Relaxed structures from a DFT study of P on Al's site at the 1/2⟨110⟩ 60° dislocation in Al (Fm-3m)

They can include metastable forms and reference structures, such as a clean host or a free molecule. Learned potentials proposed many of the starting structures, and made any amorphous part.

The defect in the dipole's cell (Al629P), relaxed in PBEsol with the first 417 atoms held:
630
Lattice="43.3893 0 -0.7098 1.2841 27.7781 0.7352 0 0 8.5178" pbc="T T T"
Al 20.826 1.059 -0.305
Al 42.283 10.453 -0.291
Al 39.009 12.646 -0.262
Al 22.583 3.271 -0.233
Al 24.313 5.518 -0.17
Al 40.767 8.048 -0.192
Al 37.442 10.248 -0.186
Al 37.671 3.33 -0.068
Al 34.268 5.519 -0.109
Al 39.254 5.678 -0.104
Al 26.018 7.792 -0.125
Al 30.944 7.769 -0.119
Al 21.109 7.94 -0.125
Al 35.867 7.873 -0.133
Al 27.684 10.086 -0.096
Al 32.569 10.109 -0.125
Al 22.811 10.21 -0.08
Al 41.154 1.187 -0.003
Al 42.734 3.523 -0.03
Al 24.48 12.485 -0.044
Al 2.209 8.272 0.344
Al 3.698 10.674 0.251
Al 0.896 5.864 0.652
Al 2.873 1.386 0.794
Al 4.491 3.717 0.83
Al 44.328 24.488 0.819
Al 8.019 1.49 0.991
Al 42.991 15.171 1.014
Al 18.273 1.177 1.109
Al 13.153 1.408 1.09
Al 9.747 3.768 1.118
Al 6.125 5.994 1.135
Al 41.42 12.756 1.096
Al 20.053 3.373 1.179
Al 14.944 3.61 1.175
Al 21.814 5.596 1.242
Al 43.195 8.152 1.166
Al 39.868 10.345 1.187
Al 26.805 5.466 1.262
Al 36.758 5.592 1.316
Al 16.768 5.804 1.251
Al 41.759 5.77 1.322
Al 11.492 6.012 1.274
Al 28.48 7.762 1.299
Al 33.406 7.808 1.298
Al 23.559 7.853 1.292
Al 18.676 8.045 1.302
Al 38.322 7.954 1.264
Al 13.914 8.303 1.338
Al 25.244 10.131 1.331
Al 30.127 10.079 1.312
Al 35.008 10.167 1.269
Al 40.196 3.424 1.367
Al 9.278 8.399 1.398
Al 20.391 10.314 1.353
Al 15.6 10.571 1.396
Al 22.07 12.585 1.393
Al 17.28 12.84 1.433
Al 10.841 10.766 1.463
Al 12.485 13.056 1.479
Al 18.94 15.113 1.468
Al 14.131 15.335 1.505
Al 9.285 15.421 1.545
Al 20.624 17.385 1.509
Al 15.8 17.611 1.541
Al 2.543 26.828 1.519
Al 4.59 8.361 1.597
Al 6.091 10.733 1.584
Al 7.673 13.087 1.55
Al 4.438 15.35 1.617
Al 1.169 17.57 1.647
Al 6.042 17.709 1.586
Al 10.927 17.733 1.557
Al 2.744 19.945 1.594
Al 17.502 19.881 1.586
Al 12.593 20.028 1.586
Al 7.667 20.05 1.58
Al 19.306 22.127 1.638
Al 4.342 22.299 1.57
Al 14.298 22.302 1.631
Al 9.317 22.37 1.6
Al 5.97 24.639 1.578
Al 7.621 26.969 1.622
Al 2.851 12.971 1.67
Al 16.026 24.549 1.694
Al 10.992 24.67 1.651
Al 12.698 26.944 1.728
Al 1.298 10.569 1.763
Al 17.784 26.762 1.766
Al 1.9 3.621 2.147
Al 0.314 1.288 2.159
Al 3.465 5.945 2.217
Al 43.389 26.731 2.198
Al 5.437 1.463 2.298
Al 43.678 19.864 2.326
Al 7.12 3.751 2.441
Al 43.83 12.869 2.449
Al 20.826 1.059 2.534
Al 15.714 1.298 2.523
Al 10.59 1.477 2.476
Al 42.283 10.453 2.548
Al 22.583 3.271 2.606
Al 17.508 3.488 2.596
Al 12.357 3.721 2.583
Al 40.767 8.048 2.648
Al 39.009 12.646 2.577
Al 24.312 5.518 2.669
Al 34.268 5.519 2.73
Al 19.304 5.694 2.663
Al 39.254 5.678 2.736
Al 14.176 5.92 2.684
Al 8.78 6.023 2.666
Al 26.018 7.792 2.714
Al 30.943 7.769 2.72
Al 21.109 7.94 2.714
Al 35.867 7.873 2.706
Al 16.274 8.166 2.736
Al 27.684 10.086 2.743
Al 32.569 10.109 2.714
Al 37.442 10.248 2.653
Al 41.154 1.187 2.837
Al 37.671 3.33 2.771
Al 42.734 3.523 2.809
Al 11.592 8.408 2.785
Al 22.811 10.21 2.76
Al 17.988 10.436 2.791
Al 13.221 10.698 2.846
Al 24.48 12.485 2.796
Al 19.672 12.708 2.832
Al 6.946 8.365 2.88
Al 8.466 10.761 2.934
Al 14.886 12.964 2.875
Al 10.078 13.096 2.929
Al 21.332 14.981 2.868
Al 16.541 15.235 2.907
Al 11.711 15.399 2.942
Al 18.22 17.507 2.947
Al 5.264 13.044 3.023
Al 6.861 15.402 2.995
Al 3.602 17.651 3.031
Al 8.484 17.739 2.988
Al 13.367 17.689 2.969
Al 19.935 19.776 2.998
Al 5.204 20.01 3.003
Al 15.051 19.967 3.008
Al 10.131 20.057 3.002
Al 1.852 22.226 2.984
Al 6.83 22.35 3.002
Al 11.806 22.353 3.037
Al 3.457 24.572 2.968
Al 8.481 24.676 3.034
Al 5.082 26.911 2.983
Al 3.698 10.674 3.091
Al 2.017 15.271 3.087
Al 16.796 22.224 3.058
Al 18.557 24.448 3.121
Al 13.506 24.626 3.097
Al 10.161 26.978 3.105
Al 2.209 8.272 3.184
Al 20.337 26.644 3.191
Al 15.237 26.868 3.173
Al 0.896 5.864 3.491
Al 2.873 1.386 3.633
Al 4.491 3.717 3.669
Al 44.328 24.488 3.658
Al 8.019 1.49 3.83
Al 18.273 1.177 3.948
Al 13.153 1.408 3.929
Al 41.42 12.756 3.935
Al 42.991 15.171 3.853
Al 20.053 3.373 4.018
Al 14.944 3.61 4.014
Al 9.747 3.768 3.958
Al 6.125 5.994 3.974
Al 43.195 8.152 4.005
Al 39.868 10.345 4.027
Al 26.805 5.466 4.102
Al 21.814 5.596 4.082
Al 16.768 5.804 4.09
Al 11.492 6.012 4.114
Al 28.48 7.762 4.138
Al 33.406 7.808 4.137
Al 23.559 7.853 4.131
Al 18.676 8.045 4.142
Al 38.322 7.954 4.104
Al 35.008 10.167 4.108
Al 40.196 3.424 4.206
Al 36.758 5.592 4.155
Al 41.759 5.77 4.161
Al 13.914 8.303 4.177
Al 9.278 8.399 4.238
Al 25.244 10.131 4.17
Al 30.127 10.079 4.152
Al 20.391 10.314 4.192
Al 15.6 10.571 4.235
Al 22.07 12.585 4.233
Al 10.841 10.766 4.302
Al 17.28 12.84 4.272
Al 12.485 13.056 4.318
Al 18.94 15.113 4.308
Al 14.131 15.335 4.344
Al 20.624 17.385 4.349
Al 4.59 8.361 4.436
Al 6.091 10.733 4.423
Al 7.673 13.087 4.389
Al 9.285 15.421 4.384
Al 15.8 17.611 4.38
Al 6.042 17.709 4.425
Al 10.927 17.733 4.397
Al 2.744 19.945 4.433
Al 17.502 19.881 4.426
Al 12.593 20.028 4.425
Al 7.667 20.05 4.419
Al 4.342 22.299 4.409
Al 9.317 22.37 4.44
Al 5.97 24.639 4.417
Al 2.543 26.828 4.358
Al 2.851 12.971 4.509
Al 4.438 15.35 4.456
Al 1.169 17.57 4.487
Al 19.306 22.127 4.477
Al 14.298 22.302 4.47
Al 16.026 24.549 4.533
Al 10.992 24.67 4.49
Al 7.621 26.969 4.461
Al 1.298 10.569 4.602
Al 17.784 26.762 4.605
Al 12.698 26.944 4.567
Al 0.314 1.288 4.998
Al 1.9 3.621 4.986
Al 43.389 26.731 5.037
Al 5.437 1.463 5.137
Al 3.465 5.945 5.056
Al 43.678 19.864 5.165
Al 10.59 1.477 5.316
Al 7.12 3.751 5.281
Al 43.83 12.869 5.289
Al 20.826 1.059 5.374
Al 15.714 1.298 5.362
Al 22.583 3.271 5.445
Al 17.508 3.488 5.436
Al 12.357 3.721 5.422
Al 42.283 10.453 5.387
Al 39.009 12.646 5.417
Al 24.312 5.518 5.508
Al 19.304 5.694 5.502
Al 14.176 5.92 5.523
Al 8.78 6.023 5.506
Al 35.867 7.873 5.545
Al 40.767 8.048 5.487
Al 37.442 10.248 5.493
Al 37.671 3.33 5.61
Al 42.734 3.523 5.648
Al 34.268 5.519 5.57
Al 39.254 5.678 5.575
Al 26.018 7.792 5.553
Al 30.944 7.769 5.56
Al 21.109 7.94 5.553
Al 16.274 8.166 5.576
Al 11.592 8.408 5.624
Al 27.684 10.086 5.582
Al 32.569 10.109 5.554
Al 22.811 10.21 5.599
Al 17.988 10.436 5.63
Al 24.48 12.485 5.635
Al 41.154 1.187 5.676
Al 6.946 8.365 5.72
Al 13.221 10.698 5.685
Al 19.672 12.708 5.671
Al 14.886 12.964 5.714
Al 21.332 14.981 5.707
Al 16.541 15.235 5.746
Al 8.466 10.761 5.773
Al 10.078 13.096 5.768
Al 6.861 15.402 5.835
Al 11.711 15.399 5.781
Al 18.22 17.507 5.787
Al 8.484 17.739 5.827
Al 13.367 17.689 5.809
Al 19.935 19.776 5.837
Al 5.204 20.01 5.842
Al 15.051 19.967 5.847
Al 10.131 20.057 5.841
Al 1.852 22.226 5.823
Al 6.83 22.35 5.841
Al 3.457 24.572 5.807
Al 5.082 26.911 5.823
Al 3.698 10.674 5.93
Al 5.264 13.044 5.863
Al 2.017 15.271 5.926
Al 3.602 17.651 5.871
Al 16.796 22.224 5.897
Al 11.806 22.353 5.877
Al 13.506 24.626 5.936
Al 8.481 24.676 5.873
Al 10.161 26.978 5.945
Al 2.209 8.272 6.023
Al 18.557 24.448 5.96
Al 20.337 26.644 6.031
Al 15.237 26.868 6.012
Al 0.896 5.864 6.33
Al 2.873 1.386 6.472
Al 4.491 3.717 6.508
Al 44.328 24.488 6.497
Al 8.019 1.49 6.669
Al 42.991 15.171 6.692
Al 18.273 1.177 6.787
Al 13.153 1.408 6.769
Al 9.747 3.768 6.797
Al 6.125 5.994 6.814
Al 43.195 8.152 6.845
Al 41.42 12.756 6.775
Al 20.053 3.373 6.858
Al 14.944 3.61 6.853
Al 26.805 5.466 6.941
Al 21.814 5.596 6.921
Al 16.768 5.804 6.929
Al 38.322 7.954 6.943
Al 35.008 10.167 6.948
Al 39.868 10.345 6.866
Al 40.196 3.424 7.046
Al 36.758 5.592 6.995
Al 41.759 5.77 7
Al 11.493 6.012 6.953
Al 28.48 7.762 6.977
Al 33.406 7.808 6.976
Al 23.559 7.853 6.971
Al 18.676 8.045 6.981
Al 13.914 8.303 7.016
Al 25.244 10.131 7.01
Al 30.127 10.079 6.991
Al 20.391 10.314 7.032
Al 9.278 8.399 7.077
Al 15.6 10.571 7.074
Al 10.841 10.766 7.142
Al 22.07 12.585 7.072
Al 17.28 12.84 7.112
Al 18.94 15.113 7.147
Al 7.673 13.087 7.228
Al 12.485 13.056 7.157
Al 14.131 15.335 7.183
Al 9.285 15.421 7.223
Al 20.624 17.385 7.188
Al 15.8 17.611 7.219
Al 10.927 17.733 7.236
Al 4.342 22.299 7.248
Al 2.543 26.828 7.197
Al 4.59 8.361 7.275
Al 6.091 10.733 7.262
Al 2.851 12.971 7.348
Al 4.438 15.35 7.295
Al 1.169 17.57 7.326
Al 6.042 17.709 7.265
Al 2.744 19.945 7.273
Al 17.502 19.881 7.265
Al 12.593 20.028 7.264
Al 7.667 20.05 7.258
Al 19.306 22.127 7.316
Al 14.298 22.302 7.31
Al 9.317 22.37 7.279
Al 5.97 24.639 7.256
Al 10.992 24.67 7.33
Al 7.621 26.969 7.301
Al 1.298 10.569 7.442
Al 16.026 24.549 7.372
Al 17.784 26.762 7.445
Al 12.698 26.944 7.406
Al 0.314 1.288 7.838
Al 1.9 3.621 7.826
Al 3.465 5.945 7.895
Al 43.389 26.731 7.876
Al 5.437 1.463 7.977
Al 43.678 19.864 8.005
Al 7.12 3.751 8.12
Al 43.83 12.869 8.128
Al 15.714 1.298 8.202
Al 10.59 1.477 8.155
Al 17.508 3.488 8.275
Al 12.357 3.721 8.262
Al 19.304 5.694 8.341
Al 8.78 6.023 8.345
Al 14.176 5.92 8.362
Al 16.274 8.166 8.415
Al 11.592 8.408 8.464
Al 17.988 10.436 8.47
Al 13.221 10.698 8.524
Al 19.672 12.708 8.511
Al 21.332 14.981 8.546
Al 6.946 8.365 8.559
Al 8.466 10.761 8.613
Al 14.886 12.964 8.553
Al 10.078 13.096 8.607
Al 16.541 15.235 8.586
Al 11.711 15.399 8.621
Al 18.22 17.507 8.626
Al 13.367 17.689 8.648
Al 3.457 24.572 8.647
Al 5.264 13.044 8.702
Al 6.861 15.402 8.674
Al 3.602 17.651 8.71
Al 8.484 17.739 8.667
Al 19.935 19.776 8.677
Al 5.204 20.01 8.681
Al 15.051 19.967 8.687
Al 10.131 20.057 8.68
Al 1.852 22.226 8.663
Al 16.796 22.224 8.737
Al 6.83 22.35 8.681
Al 11.806 22.353 8.716
Al 8.481 24.676 8.713
Al 5.082 26.911 8.662
Al 2.017 15.271 8.766
Al 18.557 24.448 8.8
Al 13.506 24.626 8.776
Al 10.161 26.978 8.784
Al 20.337 26.644 8.87
Al 15.237 26.868 8.852
Al 25.914 0.876 -0.26
Al 27.623 3.142 -0.172
Al 34.176 12.469 -0.165
Al 30.987 0.818 -0.114
Al 32.636 3.171 -0.095
Al 29.295 5.445 -0.131
Al 29.326 12.396 -0.09
Al 36.056 0.982 -0.037
Al 27.009 21.799 0.164
Al 28.788 24.064 0.302
Al 23.65 24.216 0.274
Al 25.448 26.42 0.374
Al 30.584 26.284 0.55
Al 35.711 26.398 0.722
Al 34.093 23.983 0.763
Al 39.291 24.303 0.808
Al 40.849 26.636 0.765
Al 41.238 19.766 0.942
Al 37.777 21.949 0.863
P 32.108 22.112 0.895
Al 42.753 22.139 0.861
Al 39.718 17.364 1.034
Al 23.374 0.954 1.13
Al 38.172 14.95 1.129
Al 36.405 19.551 1.065
Al 28.454 0.823 1.232
Al 25.107 3.194 1.209
Al 36.595 12.548 1.208
Al 34.918 17.154 1.174
Al 30.133 3.13 1.289
Al 35.148 3.24 1.343
Al 31.781 5.463 1.306
Al 31.752 12.418 1.296
Al 33.353 14.772 1.256
Al 30.159 17.073 1.334
Al 31.692 19.598 1.322
Al 33.519 0.888 1.355
Al 38.611 1.09 1.4
Al 26.902 12.421 1.353
Al 28.54 14.725 1.356
Al 23.726 14.858 1.422
Al 25.392 17.127 1.442
Al 27.04 19.408 1.485
Al 29.627 21.8 1.543
Al 22.343 19.655 1.555
Al 24.389 21.905 1.603
Al 26.216 24.109 1.72
Al 21.096 24.335 1.703
Al 28.005 26.348 1.836
Al 22.891 26.527 1.774
Al 31.388 24.097 2.102
Al 33.165 26.302 2.078
Al 35.278 21.848 2.233
Al 36.753 24.206 2.203
Al 41.809 24.395 2.234
Al 38.302 26.537 2.166
Al 40.264 22.047 2.292
Al 42.134 17.471 2.401
Al 38.811 19.665 2.412
Al 40.579 15.061 2.49
Al 37.315 17.252 2.52
Al 25.913 0.879 2.583
Al 35.762 14.851 2.611
Al 34.032 19.439 2.618
Al 30.993 0.828 2.722
Al 27.621 3.142 2.667
Al 32.64 3.171 2.744
Al 29.295 5.442 2.708
Al 29.328 12.397 2.747
Al 34.175 12.469 2.675
Al 30.943 14.733 2.727
Al 32.518 17.098 2.672
Al 36.066 0.992 2.804
Al 26.129 14.766 2.812
Al 27.775 17.05 2.814
Al 29.359 19.411 2.834
Al 23.012 17.252 2.898
Al 24.707 19.522 2.943
Al 27.001 21.798 3.017
Al 21.827 22.016 3.046
Al 23.644 24.218 3.117
Al 28.777 24.033 3.159
Al 25.448 26.416 3.217
Al 32.687 21.82 3.409
Al 30.569 26.325 3.425
Al 34.19 24.109 3.591
Al 39.277 24.298 3.648
Al 35.748 26.433 3.561
Al 40.846 26.633 3.604
Al 37.755 21.955 3.707
Al 42.754 22.139 3.701
Al 41.236 19.767 3.782
Al 39.718 17.365 3.876
Al 36.406 19.553 3.911
Al 23.371 0.957 3.969
Al 25.107 3.195 4.049
Al 36.594 12.551 4.047
Al 38.171 14.95 3.97
Al 34.915 17.147 4.018
Al 28.45 0.831 4.08
Al 30.132 3.129 4.131
Al 31.78 5.463 4.147
Al 31.753 12.415 4.134
Al 33.35 14.779 4.09
Al 33.523 0.895 4.195
Al 38.611 1.089 4.241
Al 35.149 3.243 4.182
Al 26.902 12.419 4.192
Al 28.536 14.719 4.196
Al 30.146 17.05 4.174
Al 31.669 19.435 4.174
Al 23.726 14.857 4.261
Al 25.391 17.123 4.28
Al 27.031 19.404 4.318
Al 22.341 19.653 4.395
Al 29.872 21.792 4.368
Al 24.393 21.901 4.446
Al 21.096 24.335 4.542
Al 26.216 24.1 4.568
Al 22.889 26.529 4.614
Al 28 26.34 4.676
Al 31.56 23.992 4.872
Al 33.177 26.332 4.93
Al 36.733 24.199 5.049
Al 38.305 26.534 5.009
Al 35.228 21.86 5.077
Al 40.264 22.047 5.13
Al 41.81 24.396 5.073
Al 42.134 17.472 5.24
Al 40.58 15.059 5.328
Al 38.805 19.67 5.254
Al 25.909 0.879 5.419
Al 37.31 17.253 5.36
Al 27.622 3.145 5.509
Al 29.296 5.444 5.548
Al 34.175 12.469 5.513
Al 35.76 14.855 5.454
Al 32.524 17.078 5.519
Al 34.019 19.447 5.454
Al 30.992 0.828 5.567
Al 36.063 0.987 5.642
Al 32.639 3.171 5.584
Al 29.327 12.395 5.585
Al 30.943 14.725 5.569
Al 26.127 14.763 5.651
Al 27.771 17.048 5.654
Al 23.013 17.25 5.738
Al 29.335 19.414 5.662
Al 24.706 19.519 5.784
Al 27.104 21.805 5.845
Al 21.826 22.016 5.885
Al 28.863 24.038 5.972
Al 23.648 24.216 5.956
Al 25.443 26.419 6.054
Al 30.605 26.287 6.233
Al 32.648 21.777 6.357
Al 34.152 24.081 6.447
Al 35.736 26.422 6.406
Al 40.848 26.633 6.445
Al 37.748 21.957 6.542
Al 42.754 22.139 6.54
Al 39.279 24.298 6.488
Al 41.236 19.767 6.62
Al 39.719 17.364 6.712
Al 23.372 0.956 6.81
Al 38.171 14.95 6.808
Al 36.4 19.554 6.752
Al 28.457 0.823 6.914
Al 25.106 3.195 6.889
Al 36.593 12.548 6.887
Al 33.352 14.781 6.935
Al 34.909 17.168 6.864
Al 33.518 0.888 7.036
Al 30.133 3.133 6.973
Al 35.148 3.24 7.024
Al 31.782 5.464 6.984
Al 26.901 12.419 7.033
Al 31.753 12.419 6.974
Al 28.534 14.715 7.035
Al 30.141 17.041 7.014
Al 31.646 19.384 7.012
Al 38.608 1.09 7.079
Al 23.726 14.858 7.101
Al 25.391 17.125 7.122
Al 27.034 19.409 7.162
Al 22.343 19.655 7.235
Al 29.802 21.761 7.202
Al 24.406 21.904 7.276
Al 26.237 24.105 7.39
Al 21.095 24.336 7.381
Al 28.016 26.346 7.501
Al 22.891 26.527 7.452
Al 31.463 23.987 7.695
Al 33.161 26.299 7.776
Al 38.299 26.534 7.849
Al 35.249 21.863 7.919
Al 36.743 24.205 7.893
Al 41.81 24.396 7.911
Al 40.263 22.046 7.967
Al 42.134 17.472 8.079
Al 38.809 19.663 8.088
Al 40.58 15.061 8.168
Al 37.316 17.25 8.196
Al 35.76 14.852 8.29
Al 34 19.499 8.307
Al 30.941 14.729 8.411
Al 32.524 17.083 8.37
Al 26.129 14.766 8.491
Al 27.774 17.048 8.495
Al 29.35 19.405 8.522
Al 23.013 17.251 8.577
Al 24.71 19.523 8.623
Al 21.83 22.017 8.722
